Relaxed point defects in Ba8Pd15B (R3m)

Each is one defect in a periodic cell, named by the atoms that it adds and removes. Nearby atoms may have rearranged, and its site needn't be the most stable one. Unless it was free, the lattice is the bulk crystal's, which may come from another functional.

One interstitial H atom (BBa8HPd15), relaxed in r2SCAN with the lattice free:
25
Lattice="-5.641 -3.2568 -4.7609 -5.6414 3.2568 4.7604 -11.2822 6.514 -4.7608" pbc="T T T"
H -16.902 3.263 -9.502
B -16.903 3.263 -8.253
Pd -12.672 2.461 -7.106
Pd -15.442 2.419 -7.029
Pd -16.903 4.95 -7.029
Ba -11.261 0.006 -5.453
Ba -19.829 4.952 -5.351
Ba -13.976 4.952 -5.35
Pd -14.082 1.634 -4.718
Pd -8.441 1.634 -4.718
Pd -16.903 6.52 -4.718
Ba -16.903 3.262 -4.157
Ba -8.475 -1.603 -4.124
Ba -11.261 3.223 -4.124
Pd -12.659 0.812 -2.468
Pd -9.864 0.812 -2.468
Pd -7.042 0.813 -2.345
Pd -4.199 0.813 -2.345
Pd -14.071 3.256 -2.346
Pd -8.452 3.256 -2.345
Pd -15.493 5.718 -2.346
Pd -12.723 5.676 -2.268
Ba -11.262 3.14 -0.59
Ba -8.407 1.654 0.636
Pd -5.621 1.649 2.293
